Relaxed structures: La0.5Bi0.5GaO3/La0.5Y0.5GaO3 on La0.5Y0.5GaO3(001)

Each layer is strained to the substrate's lattice, and an alloy is one ordered cell. In a superlattice, the layers' middles were held while the interfaces relaxed.

Bulk La0.5Bi0.5GaO3, strained in its (001) plane, started from a⁻a⁻c⁺ tilts (La0.5Bi0.5GaO3), relaxed in r2SCAN:
{"group": "P2_1/m", "cell": {"a": 5.441, "b": 7.877, "c": 5.441, "beta": 90.0}, "sites": [["Bi", "2e", 0.0007, 0.25, 0.5398], ["Ga", "2a", 0, 0, 0], ["Ga", "2d", 0.5, 0, 0.5], ["La", "2e", 0.4908, 0.25, 0.0306], ["O", "2e", 0.0647, 0.75, 0.0259], ["O", "2e", 0.4211, 0.75, 0.5035], ["O", "4f", 0.2095, 0.0409, 0.2902], ["O", "4f", 0.2919, 0.0316, 0.7908]]}

Bulk La0.5Bi0.5GaO3, strained in its (001) plane, started from a⁻a⁻c⁻ tilts (La0.5Bi0.5GaO3), relaxed in r2SCAN:
{"group": "P2/c", "cell": {"a": 5.441, "b": 5.441, "c": 7.862, "beta": 90.82}, "sites": [["Bi", "2e", 0, 0.0197, 0.25], ["Ga", "2c", 0, 0.5, 0], ["Ga", "2d", 0.5, 0, 0], ["La", "2f", 0.5, 0.4998, 0.75], ["O", "2e", 0, 0.4404, 0.25], ["O", "2f", 0.5, 0.0432, 0.25], ["O", "4g", 0.1999, 0.1999, 0.5205], ["O", "4g", 0.2995, 0.3014, 0.9811]]}

Bulk La0.5Y0.5GaO3, strained in its (001) plane, started from a⁻a⁻c⁻ tilts (La0.5Y0.5GaO3), relaxed in r2SCAN:
{"group": "Pmma", "cell": {"a": 7.715, "b": 5.441, "c": 5.441}, "sites": [["Ga", "2a", 0, 0, 0], ["Ga", "2d", 0, 0.5, 0.5], ["La", "2e", 0.25, 0, 0.4921], ["O", "2e", 0.25, 0, 0.9205], ["O", "2f", 0.25, 0.5, 0.6051], ["O", "8l", 0.0521, 0.2561, 0.2451], ["Y", "2f", 0.25, 0.5, 0.0193]]}

A superlattice of the two layers (6 Bi, 24 Ga, 12 La, 72 O and 6 Y atoms), relaxed in r2SCAN:
120
Lattice="5.441 0 0 0 5.441 0 0 0 46.7318" pbc="T T T"
Ga 5.436 0.016 0
O 3.839 1.136 0.285
O 4.301 3.863 0.343
O 0.369 0.136 1.959
Bi 5.423 2.524 1.956
O 2.28 2.751 1.962
La 2.77 5.267 1.987
O 4.299 3.866 3.61
O 3.857 1.14 3.687
Ga 0.004 0.005 3.936
Ga 2.717 2.717 3.937
O 1.584 4.297 4.193
O 1.151 1.569 4.271
La 2.672 0.165 5.911
O 3.153 2.703 5.907
Bi 0.007 2.936 5.907
O 5.089 5.3 5.907
O 1.14 1.579 7.555
O 1.588 4.303 7.628
Ga 0 0 7.877
Ga 2.72 2.72 7.877
O 3.853 1.138 8.126
O 4.301 3.862 8.199
O 0.352 0.141 9.846
Bi 5.437 2.504 9.846
O 2.291 2.739 9.846
La 2.771 5.274 9.846
O 4.301 3.862 11.493
O 3.853 1.138 11.566
Ga 0 0 11.815
Ga 2.72 2.72 11.815
O 1.14 1.579 12.137
O 1.588 4.303 12.064
La 2.67 0.167 13.784
O 3.15 2.702 13.784
Bi 0.004 2.937 13.784
O 5.089 5.3 13.784
O 1.141 1.578 15.428
O 1.587 4.302 15.499
Ga 0 0.001 15.749
Ga 2.719 2.721 15.749
O 3.855 1.141 15.998
O 4.3 3.863 16.069
O 0.352 0.141 17.714
Bi 5.432 2.506 17.714
O 2.289 2.738 17.714
La 2.768 5.277 17.71
O 4.288 3.873 19.347
O 3.858 1.145 19.423
Ga 2.723 2.725 19.679
Ga 5.437 5.437 19.68
O 1.581 4.298 19.93
O 1.144 1.573 20.005
La 2.672 0.175 21.625
O 3.16 2.69 21.65
Bi 0.018 2.919 21.656
O 5.072 5.305 21.652
O 1.141 1.576 23.266
O 1.598 4.302 23.322
Ga 2.712 2.714 23.617
Ga 0.004 5.425 23.607
O 3.896 1.17 23.908
O 4.336 3.823 23.981
O 0.391 0.188 25.538
Y 5.376 2.45 25.541
O 2.188 2.751 25.537
La 2.757 5.245 25.521
O 3.884 1.168 27.131
O 4.329 3.828 27.068
Ga 2.722 2.724 27.458
Ga 5.438 5.438 27.457
O 1.107 1.614 27.839
O 1.556 4.274 27.781
La 2.68 0.207 29.378
O 3.26 2.685 29.381
Y 0.068 2.983 29.38
O 5.037 5.245 29.381
O 1.111 1.612 30.915
O 1.557 4.274 30.978
Ga 0 0 31.304
Ga 2.72 2.72 31.304
O 3.884 1.167 31.629
O 4.33 3.829 31.692
O 0.402 0.195 33.232
Y 5.373 2.458 33.232
O 2.181 2.756 33.232
La 2.76 5.235 33.232
O 3.884 1.167 34.835
O 4.33 3.829 34.772
Ga 0 0 35.161
Ga 2.72 2.72 35.161
O 1.111 1.612 35.549
O 1.557 4.274 35.486
La 2.681 0.206 37.089
O 3.26 2.685 37.089
Y 0.068 2.983 37.089
O 5.039 5.246 37.089
O 1.11 1.613 38.629
O 1.557 4.274 38.692
Ga 0 0 39.018
Ga 2.72 2.721 39.018
O 3.884 1.167 39.344
O 4.33 3.829 39.407
O 0.404 0.196 40.945
Y 5.372 2.458 40.945
O 2.181 2.756 40.945
La 2.761 5.235 40.948
O 3.884 1.167 42.549
O 4.334 3.827 42.489
Ga 0.002 0.003 42.873
Ga 2.719 2.718 42.873
O 1.558 4.273 43.2
O 1.112 1.614 43.264
La 2.683 0.197 44.813
O 3.253 2.69 44.798
Y 0.065 2.991 44.794
O 5.05 5.252 44.796
O 1.104 1.617 46.355
O 1.545 4.271 46.429
Ga 2.728 2.727 46.722
